Relaxed structures from a DFT study of Sn on Ga's site in GaAlAs2 (P-4m2)

They can include metastable forms and reference structures, such as a clean host or a free molecule. Learned potentials proposed many of the starting structures, and made any amorphous part.

A periodic cell (Al12As24Ga11Sn, charge +1), relaxed in r2SCAN:
48
Lattice="-4.0142 -8.0284 -5.6691 4.0142 -8.0284 5.6691 -8.0284 4.0142 5.6691" pbc="T T T"
Al -6.048 -6.024 -2.79
As -1.999 -12.047 -1.405
As -6.003 -8.029 -1.401
As -1.991 -8.025 -1.399
As -5.995 -4.005 -1.414
As -1.993 -4.004 -1.406
Ga -4.011 -12.034 0.005
Ga -8.015 -8.028 0.008
Ga -3.996 -8.024 0.02
Sn -12.025 -4.014 0.005
Ga -7.965 -4.014 0.044
Ga -3.998 -4.02 0.016
As -3.992 -10.036 1.423
As 0.003 -10.026 1.427
As -8.007 -6.029 1.433
As -4.001 -6.02 1.431
As 0.004 -6.03 1.432
As -8.007 -1.995 1.428
As -4.005 -2.014 1.431
As 0.018 -13.942 1.519
As 0.017 -2.116 1.519
Al -6.004 -9.995 2.81
Al -1.997 -10.032 2.845
Al -6.002 -6.016 2.844
Al -2.001 -6.018 2.843
Al -6.006 -2.008 2.848
Al -9.975 -6.018 2.882
Al -9.972 -2.005 2.881
Al -2.034 -2.006 2.879
As -5.883 -12.041 4.171
As -6.009 -8.023 4.249
As -2.011 -8.026 4.244
As 1.9 -8.027 4.169
As -6.008 -4.013 4.249
As -1.999 -4.022 4.257
As -6.002 -0.003 4.254
Ga -8.012 -7.991 5.658
Ga -4.007 -8.025 5.669
Ga -0.038 -8.037 5.698
Ga -8.002 -4.011 5.676
Ga -4.007 -4.017 5.669
Ga -8.007 -0.04 5.66
As -4.001 -6.021 7.087
As 0.018 -6.018 7.085
As -3.999 -2.011 7.086
Al -6.008 -6.056 8.479
Al -1.992 -6.059 8.481
Al -6.006 -1.968 8.479

A periodic cell (Al12As24Ga11Sn, charge -1), relaxed in r2SCAN:
48
Lattice="-4.0142 -8.0284 -5.6691 4.0142 -8.0284 5.6691 -8.0284 4.0142 5.6691" pbc="T T T"
Al -2.05 -10.039 -2.856
Al -2.055 -5.999 -2.853
Al -6.087 -5.98 -2.793
As -2.029 -8.02 -1.452
As -2.009 -12.033 -1.428
As -6.027 -8.025 -1.429
As -5.975 -3.982 -1.404
As -1.991 -4.021 -1.412
Ga -4.009 -12.045 0.014
Ga -0.019 -11.942 -0.021
Ga -3.994 -8.013 -0.007
Ga -0.022 -8.024 -0.001
Ga -0.015 -4.115 0.002
Ga -7.987 -3.991 -0.044
Ga -3.979 -4.016 0.018
Sn -11.242 -4.035 0.585
As -3.989 -10.009 1.395
As 0.026 -9.994 1.429
As 0.015 -6.063 1.448
As -8.063 -6.013 1.384
As -4.019 -6.02 1.431
As -8.075 -1.994 1.397
As -4.043 -2.001 1.416
As -0.093 -13.779 1.526
As -0.117 -2.309 1.576
Al -6.016 -9.983 2.748
Al -1.989 -10.023 2.824
Al -6.051 -6.01 2.812
Al -2.005 -6.022 2.844
Al -6.059 -1.996 2.808
Al 2.02 -9.992 2.899
Al 2.023 -6.081 2.906
Al -2.102 -2.055 2.901
As -5.829 -12.03 3.99
As -6.034 -8.019 4.219
As -1.966 -8.03 4.247
As -6.048 -4.005 4.223
As -6.047 0.007 4.23
As -2.048 -4.045 4.306
As 2.22 -8.045 4.355
Ga -4.006 -8.03 5.64
Ga 0.125 -8.044 5.614
Ga -4.053 -4.029 5.697
Ga -4.032 -0.002 5.651
As 0.002 -6.056 7.06
As -4.057 -6.049 7.078
As -4.046 -1.996 7.077
Al -2.014 -6.061 8.417

A periodic cell (Al12As24Ga11Sn, atomic moments summing to 0.5 μB), relaxed in r2SCAN:
48
Lattice="-4.0142 -8.0284 -5.6691 4.0142 -8.0284 5.6691 -8.0284 4.0142 5.6691" pbc="T T T"
Al -1.987 -10.055 -2.805
Al -6.065 -5.993 -2.79
As -1.98 -8.017 -1.451
As -2.012 -12.054 -1.407
As -6.006 -8.024 -1.428
As -5.999 -3.997 -1.395
As -2 -4.001 -1.394
Ga -4.021 -12.037 0.017
Ga -0.009 -11.989 -0.01
Ga -3.974 -8.015 -0.02
Ga -7.98 -4.005 0.029
Ga -3.999 -4.018 0.028
Sn -11.911 -4.017 0.071
As -3.986 -10.012 1.399
As 0.004 -10.019 1.414
As -8.039 -6.032 1.415
As -4.009 -6.028 1.424
As 0.003 -6.042 1.425
As -8.041 -1.983 1.416
As -4.024 -2.008 1.425
As -0.025 -13.862 1.537
As -0.032 -2.2 1.548
Al -6 -9.99 2.772
Al -1.995 -10.042 2.832
Al -6.022 -6.015 2.826
Al -2.002 -6.012 2.836
Al -6.031 -2.009 2.831
Al -10.013 -1.972 2.86
Al -2.059 -2.035 2.885
As -5.829 -12.037 4.074
As -6.033 -8.024 4.232
As -2.001 -8.031 4.23
As 1.98 -8.035 4.189
As -6.005 -4.014 4.235
As -6.027 -0.001 4.236
As -2.023 -4.031 4.28
Ga -4.014 -8.029 5.639
Ga -4.012 0.003 5.65
Ga 0.01 -8.044 5.662
Ga -8 -4.012 5.666
Ga -4.018 -4.03 5.696
Ga -8.026 -0.059 5.668
As -4.025 -6.05 7.084
As 0.014 -6.038 7.068
As -4.016 -1.996 7.074
Al -1.994 -6.061 8.448
Al -6.019 -6.049 8.489
Al -6.011 -1.988 8.489

A periodic cell (Al12As24Ga11Sn, charge -1), relaxed in r2SCAN:
48
Lattice="-4.0142 -8.0284 -5.6691 4.0142 -8.0284 5.6691 -8.0284 4.0142 5.6691" pbc="T T T"
Al -2.089 -10.04 -2.857
Al -2.086 -5.984 -2.852
Al -6.114 -5.963 -2.781
As -2.052 -8.012 -1.469
As -2.037 -12.027 -1.418
As -6.061 -8.014 -1.426
As -6.012 -3.971 -1.386
As -2.027 -4.021 -1.397
Ga -0.047 -11.942 -0.01
Ga -4.017 -7.994 -0.021
Ga -0.049 -8.025 0.001
Ga -0.049 -4.124 0.017
Ga -8.038 -3.983 -0.041
Ga -4.014 -4.005 0.035
Sn -11.417 -4.042 0.469
As -4.004 -9.986 1.389
As 0.006 -9.992 1.437
As -8.105 -6 1.387
As -4.046 -6.014 1.437
As -8.113 -1.989 1.397
As -4.073 -1.993 1.431
As -0.125 -13.77 1.537
As -0.006 -6.07 1.46
As -0.162 -2.329 1.596
Al -6.032 -9.968 2.736
Al -2.011 -10.019 2.83
Al -6.085 -6.002 2.812
Al -6.097 -1.99 2.813
Al 2.003 -10.007 2.901
Al 2.01 -6.065 2.91
Al -2.03 -6.013 2.854
Al -2.136 -2.056 2.92
As -5.838 -12.019 3.953
As -6.065 -8.011 4.218
As -6.078 -4 4.227
As -6.084 0.013 4.234
As -1.981 -8.026 4.253
As -2.081 -4.042 4.325
As 2.202 -8.047 4.354
Ga -4.031 -8.029 5.633
Ga 0.108 -8.042 5.634
Ga -4.087 -4.031 5.708
Ga -0.026 -4.006 5.695
Ga -4.068 0.01 5.655
As -4.083 -6.054 7.081
As -0.018 -6.052 7.063
As -4.07 -1.989 7.077
Al -2.035 -6.057 8.412

A periodic cell (Al12As24Ga11Sn, charge -1), relaxed in r2SCAN:
48
Lattice="-4.0142 -8.0284 -5.6691 4.0142 -8.0284 5.6691 -8.0284 4.0142 5.6691" pbc="T T T"
Al -2.049 -5.962 -2.856
Al -2.047 -10.049 -2.847
Al -6.079 -5.953 -2.788
As -1.996 -7.999 -1.493
As -1.996 -12.031 -1.413
As -6.019 -8.005 -1.438
As -5.983 -3.969 -1.387
As -1.989 -4.006 -1.397
Ga -4.005 -12.025 0.026
Ga -3.964 -7.979 -0.045
Ga -0.012 -4.101 0.021
Ga -8.008 -3.975 -0.044
Ga -3.983 -4.002 0.024
Sn -11.525 -4.026 0.321
As -3.958 -9.966 1.369
As 0.04 -9.979 1.432
As 0.03 -6.059 1.447
As -8.074 -5.992 1.383
As -4.009 -6.009 1.426
As -8.081 -1.981 1.39
As -4.035 -1.993 1.424
As -0.09 -13.754 1.538
As -0.117 -2.31 1.598
Al -5.982 -9.962 2.717
Al -1.977 -10.019 2.825
Al -6.048 -5.999 2.804
Al -1.993 -6.001 2.842
Al -6.062 -1.982 2.806
Al -2.095 -2.052 2.913
As -5.763 -12.013 3.909
As -6.028 -8.011 4.208
As -1.948 -8.019 4.237
As -6.025 -3.994 4.213
As -6.048 0.019 4.23
As 2.207 -8.039 4.313
As -2.041 -4.035 4.319
Ga -3.995 -8.023 5.619
Ga 0.131 -8.043 5.631
Ga -4.027 0.018 5.643
Ga -8.031 -7.916 5.661
Ga -8.019 -4.001 5.657
Ga -4.042 -4.029 5.705
As 0.026 -6.052 7.045
As -4.034 -6.054 7.074
As -4.025 -1.983 7.064
Al -1.985 -6.057 8.402
Al -5.983 -6.001 8.545
Al -5.977 -2.029 8.552

A periodic cell (Al24As48Ga23Sn, charge +1), relaxed in r2SCAN:
96
Lattice="8.0284 0 -11.3381 4.0142 12.0426 -5.6691 8.0284 4.0142 11.3381" pbc="T T T"
As 10.038 12.039 -12.753
As 14.047 12.039 -12.753
As 10.036 8.015 -12.748
Ga 12.047 8.028 -11.331
Ga 12.044 12.041 -11.327
As 8.032 6.042 -9.907
As 12.047 6.024 -9.911
As 8.042 10.039 -9.92
As 12.049 10.036 -9.914
As 16.049 14.05 -9.924
As 8.03 2.131 -9.835
Al 10.08 2.011 -8.468
Al 10.044 6.021 -8.502
Al 10.045 10.032 -8.503
Al 14.054 10.03 -8.502
Al 14.05 14.042 -8.501
As 6.143 12.039 -7.165
As 6.02 4.024 -7.079
As 10.039 4.023 -7.078
As 6.03 8.02 -7.089
As 10.035 8.03 -7.093
As 14.048 8.026 -7.091
As 10.056 12.041 -7.091
As 14.055 12.039 -7.091
Ga 8.029 4.013 -5.662
Ga 12.048 4.02 -5.665
Ga 8.039 8.021 -5.668
Ga 12.04 8.033 -5.678
Ga 12.058 12.043 -5.665
Ga 16.051 12.032 -5.671
Ga 8.089 12.04 -5.638
As 4.026 2.008 -4.255
As 12.036 6.032 -4.251
As 12.044 10.036 -4.25
As 8.031 2.01 -4.244
As 4.017 6.01 -4.238
As 8.03 6.023 -4.243
As 4.018 9.918 -4.17
As 8.042 10.028 -4.244
As 16.057 10.036 -4.245
As 16.052 14.043 -4.248
As 12.045 14.053 -4.25
Al 14.046 6.062 -2.867
Al 6.026 2.006 -2.832
Al 6.027 6.016 -2.831
Al 10.035 6.022 -2.832
Al 6.067 10.022 -2.8
Al 10.049 10.03 -2.829
Al 14.047 10.039 -2.84
Al 10.048 14.048 -2.829
Al 14.043 14.045 -2.833
Al 18.024 14.037 -2.802
As 13.934 4.012 -1.497
As 2.011 4.016 -1.418
As 6.017 4.011 -1.42
As 10.019 4.013 -1.425
As 6.028 8.016 -1.407
As 10.034 8.025 -1.418
As 14.043 8.036 -1.419
As 10.035 12.041 -1.422
As 14.05 12.04 -1.421
Sn 0.003 0.002 0.003
Ga 4.02 4.021 0.003
Ga 8.018 4.015 0.001
Ga 11.987 4.014 0.029
Ga 8.036 8.023 0.01
Ga 12.034 8.038 -0.001
Ga 16.053 8.087 -0.026
Ga 8.034 12.037 0
Ga 12.041 12.034 -0.008
Ga 16.052 12.046 -0.003
As 4.026 2.016 1.425
As 8.031 6.02 1.425
As 12.037 6.033 1.421
As 8.028 10.037 1.422
As 12.043 10.04 1.425
As 12.043 14.052 1.411
Al 6.025 6.02 2.835
Al 10.03 6.019 2.838
Al 10.033 10.025 2.829
Al 14.048 10.028 2.829
Al 10.031 14.004 2.8
Al 14.055 14.005 2.799
Al 14.008 6.026 2.868
As 6.019 4.015 4.248
As 10.037 4.011 4.245
As 10.033 8.027 4.249
As 10.03 12.032 4.247
Ga 12.043 11.986 5.638
Ga 8.027 4.015 5.655
Ga 12.035 4.011 5.666
Ga 8.023 8.034 5.663
Ga 12.037 8.028 5.666
As 8.029 6.022 7.082
Al 10.043 6.057 8.469
Al 10.033 10.035 8.5

A periodic cell (Al24As48Ga23Sn, charge -1), relaxed in r2SCAN:
96
Lattice="8.0284 0 -11.3381 4.0142 12.0426 -5.6691 8.0284 4.0142 11.3381" pbc="T T T"
Al 10.034 6.02 -14.163
As 10.034 12.041 -12.76
As 14.038 12.047 -12.751
As 10.019 8.002 -12.72
Ga 8.035 8.026 -11.313
Ga 12.06 8.024 -11.342
Ga 8.032 12.034 -11.327
Ga 12.044 12.046 -11.33
As 12.039 6.024 -9.915
As 8.027 6.056 -9.887
As 8.059 10.027 -9.922
As 12.051 10.032 -9.922
As 16.093 14.066 -9.891
As 7.933 2.289 -9.79
Al 10.01 2.023 -8.502
Al 10.045 6.018 -8.49
Al 10.059 10.022 -8.505
Al 14.055 10.03 -8.507
As 6.19 12.044 -7.304
As 6.008 4.037 -7.06
As 10.066 4.024 -7.065
As 6.015 8.026 -7.086
As 10.046 8.027 -7.077
As 14.045 8.025 -7.093
As 10.117 12.044 -7.119
As 14.079 12.042 -7.098
Ga 8.043 4.021 -5.669
Ga 8.031 8.027 -5.666
Ga 8.095 12.041 -5.73
Ga 12.085 12.044 -5.677
Ga 16.074 12.045 -5.661
Ga 4.032 4.006 -5.645
Ga 12.052 4.03 -5.638
Ga 12.053 8.015 -5.644
Sn 4.861 12.026 -5.028
As 4.041 2.011 -4.261
As 8.011 10.045 -4.267
As 16.029 14.064 -4.254
As 8.048 2.019 -4.247
As 4.015 5.976 -4.219
As 8.037 6.025 -4.238
As 12.081 6.023 -4.201
As 12.037 10.046 -4.25
As 16.059 10.036 -4.245
As 12.031 14.044 -4.241
As 3.898 9.741 -4.111
Al 6.045 2.014 -2.845
Al 10.059 2.016 -2.835
Al 14.081 5.93 -2.754
Al 6.034 6.014 -2.823
Al 10.05 6.011 -2.828
Al 5.991 10.031 -2.846
Al 10.016 10.024 -2.848
Al 14.042 10.033 -2.84
Al 14.038 14.039 -2.834
Al 17.974 14.002 -2.782
As 2.006 4.01 -1.418
As 6.039 4.007 -1.412
As 10.073 4.012 -1.405
As 6.051 8.021 -1.411
As 10.036 8.025 -1.418
As 14.035 8.025 -1.443
As 10.016 12.035 -1.43
As 14.052 12.035 -1.41
As 14.289 4.01 -1.257
Ga 12.159 4.011 -0.051
Ga 4.023 4.011 0.002
Ga 8.058 4.008 0.006
Ga 8.034 8.007 0.013
Ga 12.048 8.023 0.006
Ga 16.025 8.127 -0.028
Ga 12.025 12.039 -0.008
Ga 8.018 12.054 0.017
As 3.994 1.998 1.403
As 8.03 6.011 1.443
As 12.02 6.011 1.415
As 8.03 10.026 1.418
As 12.037 10.036 1.423
As 12.023 14.043 1.42
Al 5.997 2.004 2.826
Al 6.015 6.009 2.839
Al 10.036 6.013 2.845
Al 10.029 10.022 2.832
Al 14.044 10.028 2.838
Al 14.061 14.005 2.77
Al 13.974 6.059 2.875
Al 10.057 14.131 2.911
As 10.024 12.035 4.224
As 6.021 4.007 4.257
As 10.043 4.004 4.254
As 10.046 8.023 4.265
Ga 12.009 11.932 5.644
Ga 8.036 4.009 5.675
Ga 8.022 8.025 5.668
As 8.013 6.026 7.087
Al 10.049 6.058 8.435

A periodic cell (Al24As48Ga23Sn, atomic moments summing to 0.5 μB), relaxed in r2SCAN:
96
Lattice="8.0284 0 -11.3381 4.0142 12.0426 -5.6691 8.0284 4.0142 11.3381" pbc="T T T"
As 10.036 12.046 -12.758
As 14.043 12.041 -12.76
As 10.029 8.011 -12.741
Ga 8.025 8.021 -11.334
Ga 12.044 8.03 -11.332
Ga 12.041 12.048 -11.337
As 8.03 6.036 -9.898
As 12.042 6.025 -9.907
As 8.047 10.032 -9.925
As 12.047 10.042 -9.915
As 16.05 14.041 -9.921
As 8.032 2.142 -9.818
Al 10.068 2.02 -8.469
Al 6.022 6.017 -8.506
Al 10.037 6.017 -8.493
Al 6.048 10.009 -8.539
Al 10.04 10.035 -8.503
Al 14.056 10.032 -8.505
Al 14.056 14.045 -8.498
As 6.191 12.056 -7.194
As 6.025 4.031 -7.079
As 10.052 4.02 -7.066
As 6.026 8.031 -7.091
As 10.025 8.033 -7.093
As 14.051 8.029 -7.091
As 10.071 12.041 -7.087
As 14.066 12.04 -7.09
Ga 8.034 4.018 -5.66
Ga 4.021 7.968 -5.675
Ga 8.029 8.031 -5.668
Ga 12.036 8.032 -5.684
Sn 4.028 12.013 -5.672
Ga 8.097 12.048 -5.655
Ga 12.068 12.034 -5.668
Ga 16.062 12.04 -5.671
Ga 12.056 4.019 -5.65
As 4.034 2.012 -4.259
As 12.036 6.043 -4.251
As 8.032 2.012 -4.24
As 4.017 6 -4.236
As 8.03 6.03 -4.239
As 8.033 10.04 -4.243
As 12.046 10.034 -4.245
As 16.054 10.04 -4.244
As 12.048 14.047 -4.248
As 16.058 14.049 -4.243
As 4.014 9.875 -4.114
Al 2.036 2.04 -2.875
Al 14.037 6.061 -2.865
Al 6.023 2.006 -2.828
Al 2.009 6.023 -2.838
Al 6.023 6.02 -2.827
Al 10.04 6.023 -2.828
Al 6.057 10.009 -2.788
Al 10.045 10.032 -2.831
Al 14.044 10.036 -2.834
Al 10.05 14.05 -2.831
Al 14.044 14.043 -2.832
Al 18.03 14.026 -2.79
As 13.896 4.028 -1.511
As 2.007 4.017 -1.422
As 6.007 4.014 -1.419
As 10.008 4.014 -1.421
As 6.039 8.013 -1.391
As 10.034 8.029 -1.414
As 14.048 8.034 -1.412
As 10.034 12.043 -1.422
As 14.045 12.041 -1.418
Ga 4.01 4.021 0.001
Ga 8.01 4.008 0.002
Ga 11.983 4.02 0.02
Ga 8.04 8.009 0.025
Ga 12.037 8.039 -0.001
Ga 16.055 8.074 -0.009
Ga 8.026 12.033 -0.006
Ga 12.038 12.042 -0.004
Ga 16.052 16.049 0
As 4.024 2.017 1.428
As 8.035 6.008 1.442
As 12.04 6.035 1.426
As 8.031 10.036 1.426
As 12.04 10.043 1.427
As 12.045 14.058 1.424
Al 6.024 6.018 2.839
Al 10.034 6.018 2.845
Al 10.031 10.034 2.836
Al 10.023 14.019 2.809
Al 14.023 6.039 2.865
As 10.039 4.01 4.248
As 10.031 8.032 4.249
As 6.022 4.015 4.254
As 10.043 12.042 4.257
Ga 8.031 4.017 5.66
Ga 8.025 8.034 5.665
Ga 12.045 8.023 5.663
As 8.034 6.023 7.091

A periodic cell (Al12As24Ga11Sn, charge +1), relaxed in HSE06:
48
Lattice="-4.0142 -8.0284 -5.6691 4.0142 -8.0284 5.6691 -8.0284 4.0142 5.6691" pbc="T T T"
Al -6.041 -6.019 -2.793
As -2.001 -12.047 -1.409
As -6.007 -8.028 -1.408
As -1.988 -8.025 -1.406
As -5.993 -4.006 -1.41
As -1.993 -4.009 -1.407
Ga -4.01 -12.036 0.01
Ga -8.013 -8.028 0.013
Ga -3.996 -8.02 0.012
Sn -12.03 -4.016 0.01
Ga -7.968 -4.01 0.042
Ga -3.995 -4.021 0.02
As -3.991 -10.029 1.419
As 0.005 -10.029 1.428
As -8.007 -6.024 1.431
As -3.999 -6.023 1.434
As 0.005 -6.027 1.424
As -8.009 -1.999 1.433
As -4.003 -2.01 1.429
As 0.018 -13.949 1.502
As 0.019 -2.106 1.507
Al -6.001 -9.997 2.811
Al -1.997 -10.034 2.844
Al -6.001 -6.017 2.846
Al -1.996 -6.018 2.844
Al -6.004 -2.01 2.848
Al -9.978 -6.017 2.877
Al -9.98 -2.006 2.876
Al -2.03 -2.01 2.875
As -5.903 -12.04 4.184
As -2.012 -8.027 4.246
As 1.918 -8.03 4.179
As -6.009 -8.025 4.252
As -6.01 -4.014 4.252
As -1.999 -4.021 4.26
As -6 -0.002 4.254
Ga -8.016 -7.987 5.656
Ga -4.007 -8.028 5.675
Ga -0.036 -8.033 5.695
Ga -8.005 -4.014 5.679
Ga -4.007 -4.016 5.674
Ga -8.009 -0.037 5.658
As -4.001 -6.021 7.09
As 0.02 -6.022 7.089
As -4.001 -2.01 7.093
Al -6.009 -6.058 8.48
Al -1.991 -6.056 8.484
Al -6.011 -1.971 8.48

A periodic cell (Al12As24Ga11Sn, charge -1), relaxed in HSE06:
48
Lattice="-4.0142 -8.0284 -5.6691 4.0142 -8.0284 5.6691 -8.0284 4.0142 5.6691" pbc="T T T"
Al -2.05 -10.045 -2.855
Al -2.055 -5.996 -2.852
Al -6.094 -5.984 -2.796
As -2.029 -8.021 -1.459
As -2.017 -12.047 -1.436
As -6.022 -8.026 -1.428
As -5.978 -3.985 -1.407
As -2.001 -4.01 -1.422
Ga -4.013 -12.048 0.014
Ga -0.029 -11.944 -0.027
Ga -3.992 -8.008 -0.007
Ga -0.024 -8.024 0
Ga -0.024 -4.117 -0.009
Ga -7.99 -3.989 -0.04
Ga -3.982 -4.007 0.018
Sn -11.207 -4.031 0.607
As -3.988 -10.01 1.395
As 0.029 -9.996 1.429
As 0.02 -6.061 1.448
As -8.067 -6.012 1.386
As -4.022 -6.014 1.431
As -8.077 -1.988 1.395
As -4.044 -1.99 1.413
As -0.097 -13.786 1.523
As -0.116 -2.303 1.564
Al -6.019 -9.982 2.745
Al -1.987 -10.023 2.824
Al -6.053 -6.009 2.813
Al -2.005 -6.022 2.841
Al -6.059 -1.999 2.807
Al 2.012 -9.966 2.913
Al 2.02 -6.105 2.916
Al -2.102 -2.054 2.897
As -5.837 -12.029 3.995
As -6.036 -8.019 4.22
As -1.965 -8.029 4.247
As -6.045 -4.006 4.229
As -6.047 0.004 4.227
As -2.05 -4.045 4.304
As 2.264 -8.042 4.385
Ga -4.006 -8.024 5.638
Ga 0.139 -8.048 5.591
Ga -4.053 -4.035 5.704
Ga -4.032 0 5.651
As 0 -6.067 7.049
As -4.066 -6.052 7.091
As -4.054 -1.996 7.079
Al -2.012 -6.062 8.416

A periodic cell (Al12As24Ga11Sn, net moment 1 μB), relaxed in HSE06:
48
Lattice="-4.0142 -8.0284 -5.6691 4.0142 -8.0284 5.6691 -8.0284 4.0142 5.6691" pbc="T T T"
Al -1.982 -10.056 -2.8
Al -6.051 -5.989 -2.783
As -1.999 -12.057 -1.404
As -6.009 -8.024 -1.421
As -1.976 -8.019 -1.442
As -5.997 -3.996 -1.382
As -1.986 -3.995 -1.389
Ga -4.01 -12.04 0.019
Ga -0.002 -11.992 0
Ga -8.023 -8.025 -0.003
Ga -3.977 -8.013 -0.018
Ga -7.983 -4.003 0.032
Ga -3.989 -4.015 0.03
Sn -11.923 -4.013 0.076
As -3.977 -10.01 1.399
As 0.006 -10.017 1.416
As -8.026 -6.028 1.429
As -3.999 -6.027 1.427
As 0.005 -6.04 1.427
As -8.029 -1.989 1.429
As -4.01 -2.005 1.431
As -0.014 -13.855 1.55
As -0.023 -2.202 1.556
Al -5.985 -9.997 2.782
Al -1.991 -10.043 2.84
Al -6.01 -6.014 2.834
Al -1.998 -6.014 2.846
Al -6.017 -2.013 2.84
Al -10.005 -1.97 2.871
Al -2.045 -2.037 2.892
As -5.827 -12.039 4.083
As -6.027 -8.025 4.237
As -2.01 -8.033 4.24
As 1.969 -8.037 4.19
As -5.999 -4.016 4.247
As -6.017 -0.003 4.241
As -2.019 -4.032 4.289
Ga -4.018 -8.031 5.656
Ga 0.004 -8.043 5.664
Ga -8 -4.009 5.674
Ga -4.013 -4.027 5.706
Ga -8.016 -0.051 5.677
As -4.013 -6.047 7.097
As 0.029 -6.042 7.072
As -4.006 -1.996 7.09
Al -1.975 -6.058 8.457
Al -6.018 -6.046 8.489
Al -6.012 -1.992 8.491

A periodic cell (Al12As24Ga11Sn, charge +1), relaxed in DD-RSH-CAM:
48
Lattice="-4.0142 -8.0284 -5.6691 4.0142 -8.0284 5.6691 -8.0284 4.0142 5.6691" pbc="T T T"
Al -6.042 -6.021 -2.794
As -1.999 -12.046 -1.414
As -6.004 -8.028 -1.413
As -1.99 -8.025 -1.411
As -5.997 -4.006 -1.417
As -1.992 -4.009 -1.412
Ga -4.011 -12.034 0.008
Ga -8.013 -8.027 0.011
Ga -3.995 -8.023 0.015
Sn -12.03 -4.013 0.006
Ga -7.969 -4.012 0.044
Ga -3.996 -4.02 0.018
As -3.992 -10.032 1.429
As 0.006 -10.028 1.43
As -8.007 -6.027 1.439
As -3.999 -6.021 1.436
As 0.006 -6.028 1.433
As -8.009 -1.996 1.434
As -4.003 -2.012 1.436
As 0.018 -13.958 1.507
As 0.018 -2.098 1.506
Al -6.004 -9.999 2.813
Al -1.995 -10.033 2.845
Al -6 -6.017 2.846
Al -1.998 -6.019 2.844
Al -6.006 -2.01 2.847
Al -9.981 -6.016 2.876
Al -9.979 -2.006 2.874
Al -2.028 -2.008 2.874
As -5.905 -12.04 4.183
As -6.011 -8.025 4.247
As -2.008 -8.027 4.241
As 1.921 -8.03 4.176
As -6.008 -4.014 4.247
As -6.002 -0.002 4.248
As -2.001 -4.021 4.252
Ga -8.016 -7.992 5.658
Ga -4.006 -8.026 5.673
Ga -0.032 -8.035 5.697
Ga -8.006 -4.012 5.678
Ga -4.007 -4.018 5.675
Ga -8.009 -0.037 5.66
As -4.001 -6.022 7.099
As 0.019 -6.019 7.092
As -4.001 -2.009 7.096
Al -6.009 -6.057 8.482
Al -1.99 -6.055 8.486
Al -6.008 -1.971 8.482

A periodic cell (Al12As24Ga11Sn, charge -1), relaxed in DD-RSH-CAM:
48
Lattice="-4.0142 -8.0284 -5.6691 4.0142 -8.0284 5.6691 -8.0284 4.0142 5.6691" pbc="T T T"
Al -2.051 -10.044 -2.856
Al -2.056 -5.997 -2.854
Al -6.097 -5.986 -2.794
As -2.029 -8.021 -1.467
As -2.017 -12.046 -1.441
As -6.022 -8.026 -1.431
As -5.98 -3.986 -1.411
As -2.001 -4.011 -1.427
Ga -4.013 -12.047 0.016
Ga -0.026 -11.947 -0.029
Ga -3.991 -8.008 -0.006
Ga -0.023 -8.024 0
Ga -0.022 -4.116 -0.01
Ga -7.996 -3.99 -0.038
Ga -3.983 -4.008 0.019
Sn -11.216 -4.033 0.596
As -3.987 -10.01 1.402
As 0.032 -9.998 1.437
As -8.068 -6.012 1.391
As -4.022 -6.015 1.438
As -8.079 -1.988 1.4
As -4.046 -1.989 1.417
As -0.1 -13.793 1.526
As 0.023 -6.06 1.457
As -0.119 -2.297 1.568
Al -6.021 -9.981 2.743
Al -1.986 -10.024 2.825
Al -6.054 -6.009 2.813
Al -2.003 -6.02 2.841
Al -6.062 -1.999 2.807
Al 2.014 -9.966 2.917
Al 2.024 -6.105 2.92
Al -2.106 -2.052 2.899
As -5.841 -12.029 3.987
As -6.033 -8.02 4.214
As -1.958 -8.029 4.241
As -6.045 -4.005 4.222
As -6.046 0.005 4.221
As -2.049 -4.044 4.299
As 2.279 -8.042 4.388
Ga -4.002 -8.024 5.636
Ga 0.146 -8.048 5.592
Ga -4.054 -4.035 5.704
Ga -4.032 0.001 5.651
As -4.069 -6.054 7.094
As -0.001 -6.067 7.054
As -4.056 -1.995 7.083
Al -2.015 -6.063 8.413

A periodic cell (Al12As24Ga11Sn, net moment 1 μB), relaxed in DD-RSH-CAM:
48
Lattice="-4.0142 -8.0284 -5.6691 4.0142 -8.0284 5.6691 -8.0284 4.0142 5.6691" pbc="T T T"
Al -6.055 -5.992 -2.785
As -2.002 -12.054 -1.412
As -6.006 -8.024 -1.424
As -1.977 -8.019 -1.446
As -6.001 -3.999 -1.39
As -1.989 -3.998 -1.397
Ga -4.012 -12.037 0.02
Ga -0.003 -11.997 -0.002
Ga -8.023 -8.024 -0.005
Ga -3.975 -8.016 -0.015
Ga -7.985 -4.005 0.036
Ga -3.993 -4.014 0.029
Sn -11.914 -4.011 0.077
As -3.978 -10.012 1.411
As 0.008 -10.018 1.419
As -8.026 -6.031 1.435
As -4 -6.026 1.43
As 0.007 -6.038 1.436
As -8.03 -1.985 1.43
As -4.013 -2.008 1.438
As -0.016 -13.869 1.55
As -0.026 -2.19 1.553
Al -5.991 -9.998 2.784
Al -1.988 -10.044 2.841
Al -6.009 -6.012 2.833
Al -1.999 -6.012 2.846
Al -6.02 -2.014 2.84
Al -10.012 -6.038 2.866
Al -10.004 -1.974 2.868
Al -2.046 -2.034 2.891
As -5.835 -12.038 4.084
As -6.029 -8.024 4.23
As -2.003 -8.033 4.235
As 1.984 -8.036 4.195
As -5.995 -4.016 4.243
As -6.02 -0.003 4.235
As -2.019 -4.029 4.281
Ga -4.016 -8.028 5.653
Ga 0.01 -8.045 5.668
Ga -7.997 -4.007 5.674
Ga -4.011 -4.029 5.707
Ga -8.018 -0.05 5.675
As -4.014 -6.049 7.104
As 0.026 -6.039 7.076
As -4.008 -1.995 7.091
Al -1.978 -6.057 8.459
Al -6.017 -6.045 8.493
Al -6.008 -1.993 8.494
